Relaxed crystal structures

ScZr (Pmma), relaxed in r2SCAN:
{"group": "Pmma", "cell": {"a": 5.117, "b": 3.256, "c": 5.721}, "sites": [["Zr", "2e", 0.25, 0, 0.3348], ["Sc", "2f", 0.25, 0.5, 0.8376]]}

ScZr (C2/m), relaxed in r2SCAN:
{"group": "C2/m", "cell": {"a": 11.628, "b": 3.27, "c": 5.721, "beta": 118.6}, "sites": [["Zr", "4i", 0.124, 0, 0.9542], ["Sc", "4i", 0.6245, 0, 0.4626]]}

ScZr (Pmmn), relaxed in r2SCAN:
{"group": "Pmmn", "origin": 2, "cell": {"a": 3.257, "b": 5.085, "c": 5.79}, "sites": [["Zr", "2a", 0.25, 0.25, 0.0806], ["Sc", "2b", 0.25, 0.75, 0.4067]]}
